Relaxed structures from a DFT study of the Σ9 (771)/(-5-57)[1-10] asymmetric tilt grain boundary in fcc Ir

They can include metastable forms and reference structures, such as a clean host or a free molecule. Learned potentials proposed many of the starting structures, and made any amorphous part.

One form of the boundary (Ir61), relaxed in r2SCAN:
61
Lattice="2.7188 0 0 -1.3594 13.5259 -0.0007 0 -6.3573 24.1669" pbc="T T T"
Ir 0.68 4.851 0.175
Ir 0.68 1.02 0.563
Ir -0.68 10.725 0.948
Ir -0.68 6.903 1.341
Ir 2.039 3.073 1.737
Ir 0.68 12.759 2.125
Ir 0.68 8.958 2.512
Ir 0.68 5.123 2.883
Ir 0.68 1.279 3.275
Ir -0.68 10.974 3.702
Ir -0.68 7.201 4.051
Ir 2.039 3.345 4.43
Ir 2.039 -0.504 4.813
Ir 0.68 9.197 5.28
Ir 0.68 5.461 5.508
Ir 0.68 1.528 5.913
Ir -0.68 11.261 6.356
Ir -0.68 7.388 6.8
Ir 0.68 4.122 7.533
Ir 2.039 1.953 8.073
Ir 0.68 -0.309 8.166
Ir 0.68 10.922 8.614
Ir -0.68 8.64 9.018
Ir 0.68 6.312 9.062
Ir 2.039 3.987 9.773
Ir 0.68 1.622 10.335
Ir 2.039 -0.679 10.558
Ir -0.68 10.542 10.925
Ir 0.68 8.218 11.285
Ir -0.68 5.927 11.539
Ir 0.68 3.584 12.083
Ir 2.039 1.241 12.627
Ir 0.68 -1.051 12.882
Ir 2.039 -3.375 13.242
Ir -0.68 7.846 13.609
Ir 0.68 5.545 13.831
Ir -0.68 3.18 14.394
Ir 2.039 -1.473 15.148
Ir 0.68 0.855 15.105
Ir 0.68 -3.754 15.553
Ir 0.68 7.476 16
Ir -0.68 5.214 16.094
Ir 0.68 3.045 16.634
Ir 2.039 -0.22 17.366
Ir 2.039 -4.094 17.81
Ir 0.68 5.64 18.254
Ir 0.68 1.706 18.659
Ir 0.68 -2.029 18.887
Ir -0.68 7.672 19.354
Ir -0.68 3.822 19.737
Ir 2.039 -0.033 20.116
Ir 2.039 -3.806 20.465
Ir 0.68 5.889 20.891
Ir 0.68 2.044 21.284
Ir 0.68 -1.791 21.655
Ir 0.68 -5.591 22.042
Ir -0.68 4.094 22.43
Ir 2.039 0.265 22.825
Ir 2.039 -3.557 23.219
Ir 0.68 6.148 23.604
Ir 0.68 2.317 23.991

One form of the boundary (Ir64), relaxed in r2SCAN:
64
Lattice="2.7188 0 0 -1.3594 13.5259 -0.0001 1.3594 -5.0893 25.3785" pbc="T T T"
Ir 2.039 4.85 0.207
Ir 2.039 1.037 0.6
Ir 0.68 10.703 0.922
Ir 0.68 6.89 1.343
Ir 0.68 3.08 1.769
Ir -0.68 12.768 2.073
Ir -0.68 8.924 2.514
Ir 2.039 5.156 2.934
Ir 2.039 1.308 3.31
Ir 0.68 10.976 3.588
Ir 0.68 7.186 4.117
Ir 0.68 3.362 4.456
Ir 0.68 -0.543 4.679
Ir -0.68 9.291 5.171
Ir 2.039 5.426 5.653
Ir 2.039 0.308 6.697
Ir 2.039 2.875 6.679
Ir -0.68 11.521 6.899
Ir 0.68 9.215 7.393
Ir 2.039 6.942 7.745
Ir 0.68 4.637 8.092
Ir 0.68 1.586 8.637
Ir 2.039 -0.824 9.047
Ir -0.68 10.425 9.431
Ir 0.68 8.101 9.811
Ir 2.039 5.762 10.191
Ir 0.68 3.47 10.538
Ir 2.039 1.169 10.92
Ir 0.68 -1.179 11.343
Ir 0.68 10.018 11.749
Ir 2.039 7.699 12.13
Ir 0.68 5.383 12.529
Ir 2.039 3.053 12.85
Ir 0.68 0.737 13.248
Ir 2.039 -1.581 13.629
Ir 2.039 9.615 14.036
Ir 0.68 7.267 14.458
Ir 2.039 4.966 14.84
Ir 0.68 2.675 15.188
Ir 2.039 0.335 15.567
Ir 3.399 -1.988 15.947
Ir 0.68 9.26 16.332
Ir 2.039 6.851 16.741
Ir 2.039 3.799 17.286
Ir 0.68 1.494 17.633
Ir 2.039 -0.778 17.985
Ir 3.399 -3.085 18.479
Ir 0.68 5.561 18.7
Ir 0.68 8.128 18.682
Ir 0.68 3.01 19.726
Ir 3.399 -0.855 20.208
Ir 2.039 8.979 20.699
Ir 2.039 5.074 20.923
Ir 2.039 1.251 21.261
Ir 2.039 -2.54 21.79
Ir 0.68 7.129 22.068
Ir 0.68 3.281 22.445
Ir 3.399 -0.488 22.864
Ir 3.399 -4.332 23.305
Ir 2.039 5.357 23.609
Ir 2.039 1.546 24.036
Ir 2.039 -2.266 24.456
Ir 0.68 7.399 24.778
Ir 0.68 3.586 25.171

One form of the boundary (Ir66), relaxed in r2SCAN:
66
Lattice="2.7188 0 0 -1.3594 13.5259 0.0018 0 1.6749 26.1358" pbc="T T T"
Ir 0 11.617 0.201
Ir 0 7.785 0.579
Ir 0 3.957 0.94
Ir 0 0.121 1.339
Ir 1.359 9.841 1.73
Ir 1.359 6.015 2.113
Ir 1.359 2.172 2.5
Ir 0 11.859 2.938
Ir 0 8.097 3.296
Ir 0 4.232 3.645
Ir 0 0.382 4.029
Ir 1.359 10.089 4.527
Ir 1.359 6.344 4.735
Ir 1.359 2.405 5.125
Ir 0 12.176 5.587
Ir 0 8.287 6.058
Ir 1.359 5.151 6.829
Ir 0 2.969 7.249
Ir 1.359 0.667 7.386
Ir 1.359 11.879 7.837
Ir 0 9.586 8.264
Ir 1.359 7.281 8.392
Ir 0 4.953 9.067
Ir 1.359 2.596 9.503
Ir 1.359 13.811 9.75
Ir 0 11.489 10.157
Ir 1.359 9.156 10.544
Ir 0 6.858 10.892
Ir 1.359 4.533 11.369
Ir 0 2.198 11.772
Ir 0 13.412 12.061
Ir 1.359 11.082 12.466
Ir 0 8.758 12.884
Ir 1.359 6.447 13.252
Ir 0 4.122 13.669
Ir 1.359 1.793 14.074
Ir 1.359 13.006 14.363
Ir 0 10.672 14.766
Ir 1.359 8.347 15.243
Ir 0 6.048 15.591
Ir 1.359 3.716 15.979
Ir 0 1.393 16.386
Ir 0 12.609 16.632
Ir 1.359 10.251 17.069
Ir 0 7.924 17.744
Ir 1.359 5.619 17.872
Ir 0 3.325 18.298
Ir 0 14.537 18.749
Ir 1.359 12.236 18.887
Ir 0 10.053 19.306
Ir 1.359 6.918 20.078
Ir 1.359 3.028 20.549
Ir 0 12.8 21.011
Ir 0 8.86 21.401
Ir 0 5.116 21.608
Ir 1.359 14.822 22.106
Ir 1.359 10.972 22.491
Ir 1.359 7.108 22.84
Ir 1.359 3.345 23.198
Ir 0 13.033 23.635
Ir 0 9.19 24.022
Ir 0 5.363 24.406
Ir 1.359 15.083 24.797
Ir 1.359 11.247 25.195
Ir 1.359 7.42 25.556
Ir 1.359 3.587 25.935
